Relaxed structures: I4/mmm Sr2TiO4(110) on P-3m1 CaZn2As2(10-11)

3 cells of Sr2TiO4(110) on 3 of CaZn2As2(10-11), with [3-31] along [1-10-1]; the film is strained by −1.4% and −4.9% in the plane and +2.3% along its normal. The learned potential PET-MAD placed the film on the substrate, for up to three pairs of terminations. DFT then relaxed up to 6 Å on each side of the interface, with the rest of the substrate held and the rest of the film rigid, and the same atoms of each slab alone.

The interface (42 As, 21 Ca, 84 O, 42 Sr, 21 Ti and 42 Zn atoms), relaxed in r2SCAN+rVV10:
252
Lattice="-6.2004 -7.8292 0 6.2004 -7.8292 0 0 0 53.76" pbc="T T F"
Zn -0.004 -13.222 6.501
Zn -2.071 -5.393 6.501
Zn 2.063 -5.393 6.501
As -2.072 -11.954 6.62
As 2.062 -11.954 6.62
As -0.005 -4.125 6.62
Ca -4.143 -9.839 6.942
Ca -0.009 -9.839 6.942
Ca 4.125 -9.839 6.942
As -0.009 -15.559 7.066
As -2.076 -7.73 7.066
As 2.058 -7.73 7.066
Zn -4.141 -6.597 7.97
Zn -0.007 -6.597 7.97
Zn 4.127 -6.597 7.97
Zn -2.067 -11.597 9.121
Zn 2.067 -11.597 9.121
Zn 0 -3.768 9.121
As -4.136 -10.344 9.85
As -0.003 -10.344 9.85
As 4.131 -10.344 9.85
Ca -2.071 -8.187 10.09
Ca 2.063 -8.187 10.09
Ca -0.004 -0.358 10.09
As -4.136 -6.041 10.373
As -0.003 -6.041 10.373
As 4.131 -6.041 10.373
Zn 0 -12.633 11.037
Zn -2.067 -4.803 11.037
Zn 2.067 -4.803 11.037
Zn -4.134 -9.928 12.33
Zn 0 -9.928 12.33
Zn 4.134 -9.928 12.33
As -2.067 -8.695 13.038
As 2.067 -8.695 13.038
As 0 -0.866 13.038
Ca -4.134 -6.547 13.275
Ca 0 -6.547 13.275
Ca 4.134 -6.547 13.275
As 0 -12.228 13.512
As -2.067 -4.399 13.512
As 2.067 -4.399 13.512
Zn -2.067 -10.996 14.22
Zn 2.067 -10.996 14.22
Zn 0 -3.167 14.22
Zn -2.067 -8.291 15.513
Zn 2.067 -8.291 15.513
Zn 0 -0.462 15.513
As -4.134 -7.059 16.221
As 0 -7.059 16.221
As 4.134 -7.059 16.221
Ca 0 -12.74 16.459
Ca -2.067 -4.91 16.459
Ca 2.067 -4.91 16.459
As -2.067 -10.591 16.696
As 2.067 -10.591 16.696
As 0 -2.762 16.696
Zn -4.134 -9.359 17.404
Zn 0 -9.359 17.404
Zn 4.134 -9.359 17.404
Zn -4.134 -6.654 18.697
Zn 0 -6.654 18.697
Zn 4.134 -6.654 18.697
As 0 -13.251 19.405
As -2.067 -5.422 19.405
As 2.067 -5.422 19.405
Ca -2.067 -11.103 19.642
Ca 2.067 -11.103 19.642
Ca 0 -3.274 19.642
As -4.134 -8.955 19.88
As 0 -8.955 19.88
As 4.134 -8.955 19.88
Zn 0 -15.551 20.588
Zn -2.067 -7.722 20.588
Zn 2.067 -7.722 20.588
Zn 0 -12.847 21.881
Zn -2.067 -5.017 21.881
Zn 2.067 -5.017 21.881
As -2.069 -11.652 22.541
As 2.073 -11.541 22.543
As 0 -3.817 22.555
Ca -4.144 -9.459 22.815
Ca -0.018 -9.421 22.828
Ca 4.163 -9.416 22.799
As 0.048 -15.105 23.065
As -2.101 -7.322 23.086
As 2.049 -7.289 23.105
Zn -4.082 -5.99 23.728
Zn 4.158 -6.127 23.832
Zn -0.081 -6.12 23.873
Zn -2.114 -10.994 24.856
Zn -0.023 -3.345 24.946
Zn 2.182 -10.991 24.973
As 4.317 -9.74 25.722
As -4.157 -10.129 25.83
As -0.151 -9.892 25.826
Ca -5.909 -7.758 26.021
Ca 2.038 -8.016 26.081
Zn -0.04 -12.249 26.205
As -4.03 -5.322 26.229
As 4.21 -5.88 26.33
As -0.171 -5.821 26.36
Ca -2.412 -7.896 26.461
Zn 2.008 -4.701 26.476
Zn -1.964 -4.052 26.799
O -4.529 -7.525 27.89
O 2.087 -9.344 28.182
O 2.102 -4.353 28.42
Sr -2.038 -11.048 28.585
O -2.203 -8.517 28.797
O -2.23 -3.554 28.839
Ti 2.134 -10.868 29.216
Ti -4.123 -8.511 29.346
Sr 4.075 -8.442 29.253
Sr 0.312 -13.716 29.353
O 0.273 -11.17 29.387
Sr 0.207 -8.435 29.383
Sr -2.18 -5.95 29.39
Sr 0.201 -3.372 29.406
O 4.11 -5.944 29.59
Ti 2.213 -5.74 29.582
O 0.224 -5.956 29.698
O 0.186 -0.931 29.67
O -3.793 -10.066 30.512
O 2.224 -12.542 30.589
O 2.205 -7.439 30.571
O -3.926 -7.334 30.727
O 2.371 -9.975 30.787
O 2.198 -4.823 31.092
O 0.194 -8.574 32.03
O 0.234 -13.762 32.05
Sr 0.366 -11.126 32.078
Ti 2.208 -8.502 32.099
Ti -4.022 -5.862 32.086
O 0.208 -3.261 32.058
Ti 2.26 -3.26 32.118
Sr -2.215 -8.521 32.239
O 4.149 -8.514 32.242
O -2.055 -5.923 32.157
Sr 0.336 -5.904 32.237
Sr 4.044 -5.904 32.238
Sr -2.204 -3.298 32.25
Sr 0.349 -0.698 32.173
O -2.031 -11.12 32.358
O 2.161 -12.415 33.487
O -4.059 -9.774 33.492
O 2.134 -9.812 33.543
O -4.044 -7.187 33.539
O 2.142 -7.194 33.483
O 2.127 -4.537 33.632
Sr 0.349 -13.734 34.937
Sr -2.241 -11.106 34.937
O 0.183 -11.134 34.936
Ti 2.154 -11.115 34.937
Ti -4.046 -8.505 34.937
O -2.075 -8.488 34.937
Sr 0.349 -8.514 34.937
Sr 3.959 -8.496 34.937
Sr -2.241 -5.886 34.937
O 0.183 -5.914 34.936
Ti 2.154 -5.895 34.937
O 4.125 -5.878 34.937
O -2.075 -3.268 34.937
Sr 0.349 -3.295 34.937
O 0.183 -0.695 34.936
O 2.153 -12.42 36.34
O -4.047 -9.81 36.34
O 2.154 -9.81 36.34
O -4.046 -7.2 36.34
O 2.153 -7.201 36.34
O 2.154 -4.591 36.34
O 0.183 -13.743 37.743
O -2.075 -11.097 37.744
Sr 0.349 -11.124 37.744
Sr -2.241 -8.496 37.745
O 0.183 -8.524 37.743
Ti 2.154 -8.505 37.744
O 4.125 -8.488 37.744
Ti -4.046 -5.895 37.744
O -2.075 -5.878 37.744
Sr 0.349 -5.904 37.744
Sr 3.959 -5.886 37.745
Sr -2.241 -3.276 37.745
O 0.183 -3.304 37.743
Ti 2.154 -3.286 37.744
Sr 0.349 -0.685 37.744
O 2.154 -12.42 39.147
O -4.046 -9.81 39.147
O 2.153 -9.81 39.147
O -4.047 -7.201 39.147
O 2.154 -7.2 39.147
O 2.153 -4.591 39.147
Sr 0.349 -13.734 40.551
Sr -2.241 -11.106 40.552
O 0.183 -11.134 40.55
Ti 2.154 -11.115 40.551
Ti -4.046 -8.505 40.551
O -2.075 -8.488 40.551
Sr 0.349 -8.514 40.551
Sr 3.959 -8.496 40.552
Sr -2.241 -5.886 40.552
O 0.183 -5.914 40.55
Ti 2.154 -5.895 40.551
O 4.125 -5.878 40.551
O -2.075 -3.268 40.551
Sr 0.349 -3.295 40.551
O 0.183 -0.695 40.55
O 2.148 -9.794 41.915
O -4.052 -7.184 41.915
O 2.148 -4.575 41.915
O 2.159 -12.413 41.977
O -4.042 -9.803 41.977
O 2.159 -7.194 41.977
Sr 0.361 -11.124 43.313
Sr -2.251 -8.511 43.312
Sr 0.361 -5.904 43.313
Sr 3.949 -5.901 43.312
Sr -2.251 -3.292 43.312
Sr 0.361 -0.685 43.313
O 0.167 -13.749 43.371
O -2.059 -11.14 43.369
O 0.167 -8.529 43.371
Ti 2.155 -8.47 43.384
O 4.142 -8.531 43.369
Ti -4.045 -5.86 43.384
O -2.059 -5.921 43.369
O 0.167 -3.31 43.371
Ti 2.155 -3.251 43.384
O 2.155 -9.937 44.629
O -4.045 -7.327 44.629
O 2.155 -4.717 44.629
O 2.156 -12.539 44.832
O -4.044 -9.929 44.832
O 2.156 -7.319 44.832
Sr 0.267 -13.7 46.083
Sr -2.159 -11.091 46.091
Sr 0.267 -8.48 46.083
Sr 4.041 -8.481 46.091
Sr -2.159 -5.871 46.091
Sr 0.268 -3.261 46.083
O 0.269 -11.244 46.208
Ti 2.154 -10.883 46.189
O -2.162 -8.632 46.218
Ti -4.046 -8.274 46.189
O 0.269 -6.024 46.208
O 4.038 -6.023 46.218
Ti 2.154 -5.664 46.189
O -2.162 -3.413 46.218
O 0.269 -0.805 46.208
O 2.154 -9.45 47.253
O -4.046 -6.841 47.253
O 2.154 -4.231 47.253

The strained slab of I4/mmm Sr2TiO4(110) alone (84 O, 42 Sr and 21 Ti atoms), relaxed in r2SCAN+rVV10:
147
Lattice="-6.2004 -7.8292 0 6.2004 -7.8292 0 0 0 33.6" pbc="T T F"
O 2.154 -9.464 7.295
O -4.047 -6.855 7.295
O 2.154 -4.245 7.295
O 0.262 -11.238 8.359
Ti 2.154 -10.891 8.363
O -2.154 -8.628 8.357
Ti -4.046 -8.282 8.363
O 0.262 -6.018 8.359
O 4.046 -6.018 8.357
Ti 2.154 -5.672 8.363
O -2.154 -3.409 8.357
O 0.262 -0.799 8.359
Sr 0.269 -13.707 8.456
Sr -2.161 -11.096 8.454
Sr 0.269 -8.487 8.456
Sr 4.039 -8.487 8.454
Sr -2.161 -5.877 8.454
Sr 0.269 -3.268 8.456
O 2.154 -12.536 9.708
O -4.046 -9.926 9.708
O 2.154 -7.316 9.708
O 2.155 -9.933 9.916
O -4.045 -7.323 9.916
O 2.155 -4.713 9.916
O 0.164 -13.743 11.17
O -2.056 -11.135 11.171
Sr 0.357 -11.126 11.23
Sr -2.248 -8.512 11.231
O 0.164 -8.524 11.17
Ti 2.155 -8.472 11.16
O 4.145 -8.525 11.171
Ti -4.045 -5.862 11.16
O -2.056 -5.915 11.171
Sr 0.357 -5.907 11.23
Sr 3.953 -5.903 11.23
Sr -2.248 -3.293 11.23
O 0.164 -3.304 11.17
Ti 2.155 -3.252 11.16
Sr 0.357 -0.687 11.23
O 2.161 -12.415 12.571
O -4.04 -9.805 12.571
O 2.148 -9.793 12.625
O -4.052 -7.183 12.625
O 2.161 -7.195 12.571
O 2.148 -4.573 12.625
Sr 0.349 -13.731 13.993
Sr -2.241 -11.103 13.993
O 0.183 -11.131 13.992
Ti 2.154 -11.112 13.992
Ti -4.046 -8.502 13.992
O -2.075 -8.485 13.993
Sr 0.349 -8.511 13.993
Sr 3.959 -8.493 13.993
Sr -2.241 -5.883 13.993
O 0.183 -5.912 13.992
Ti 2.154 -5.893 13.992
O 4.125 -5.875 13.993
O -2.075 -3.266 13.993
Sr 0.349 -3.292 13.993
O 0.183 -0.692 13.992
O 2.153 -12.417 15.395
O -4.047 -9.808 15.395
O 2.155 -9.807 15.396
O -4.046 -7.198 15.396
O 2.153 -7.198 15.395
O 2.155 -4.588 15.396
O 0.183 -13.741 16.799
O -2.075 -11.095 16.8
Sr 0.349 -11.121 16.8
Sr -2.241 -8.493 16.8
O 0.183 -8.521 16.799
Ti 2.154 -8.502 16.799
O 4.125 -8.485 16.8
Ti -4.046 -5.893 16.799
O -2.075 -5.875 16.8
Sr 0.349 -5.902 16.8
Sr 3.959 -5.883 16.8
Sr -2.241 -3.274 16.8
O 0.183 -3.302 16.799
Ti 2.154 -3.283 16.799
Sr 0.349 -0.682 16.8
O 2.155 -12.417 18.203
O -4.046 -9.807 18.203
O 2.153 -9.808 18.203
O -4.047 -7.198 18.203
O 2.155 -7.198 18.203
O 2.153 -4.588 18.203
Sr 0.349 -13.731 19.607
Sr -2.241 -11.103 19.607
O 0.183 -11.131 19.606
Ti 2.154 -11.112 19.607
Ti -4.046 -8.502 19.607
O -2.075 -8.485 19.607
Sr 0.349 -8.511 19.607
Sr 3.959 -8.493 19.607
Sr -2.241 -5.883 19.607
O 0.183 -5.912 19.606
Ti 2.154 -5.893 19.607
O 4.125 -5.875 19.607
O -2.075 -3.266 19.607
Sr 0.349 -3.292 19.607
O 0.183 -0.692 19.606
O 2.159 -12.41 21.032
O -4.042 -9.801 21.032
O 2.149 -9.791 20.971
O -4.052 -7.182 20.971
O 2.159 -7.191 21.032
O 2.149 -4.572 20.971
O 0.167 -13.746 22.427
O -2.058 -11.138 22.425
Sr 0.362 -11.121 22.369
Sr -2.251 -8.508 22.368
O 0.167 -8.527 22.427
Ti 2.156 -8.467 22.44
O 4.142 -8.528 22.425
Ti -4.045 -5.858 22.44
O -2.058 -5.918 22.425
Sr 0.362 -5.901 22.369
Sr 3.949 -5.899 22.368
Sr -2.251 -3.289 22.368
O 0.167 -3.307 22.427
Ti 2.156 -3.248 22.44
Sr 0.362 -0.682 22.369
O 2.155 -9.934 23.684
O -4.045 -7.324 23.684
O 2.155 -4.714 23.684
O 2.156 -12.536 23.888
O -4.044 -9.927 23.888
O 2.156 -7.317 23.888
Sr 0.268 -13.697 25.139
Sr -2.159 -11.088 25.147
Sr 0.268 -8.478 25.139
Sr 4.041 -8.478 25.147
Sr -2.159 -5.868 25.147
Sr 0.268 -3.258 25.139
Ti 2.154 -10.881 25.245
Ti -4.046 -8.271 25.245
Ti 2.154 -5.661 25.245
O 0.269 -11.241 25.263
O -2.162 -8.63 25.274
O 0.269 -6.022 25.263
O 4.038 -6.02 25.274
O -2.162 -3.41 25.274
O 0.269 -0.802 25.263
O 2.154 -9.448 26.309
O -4.046 -6.838 26.309
O 2.154 -4.228 26.309
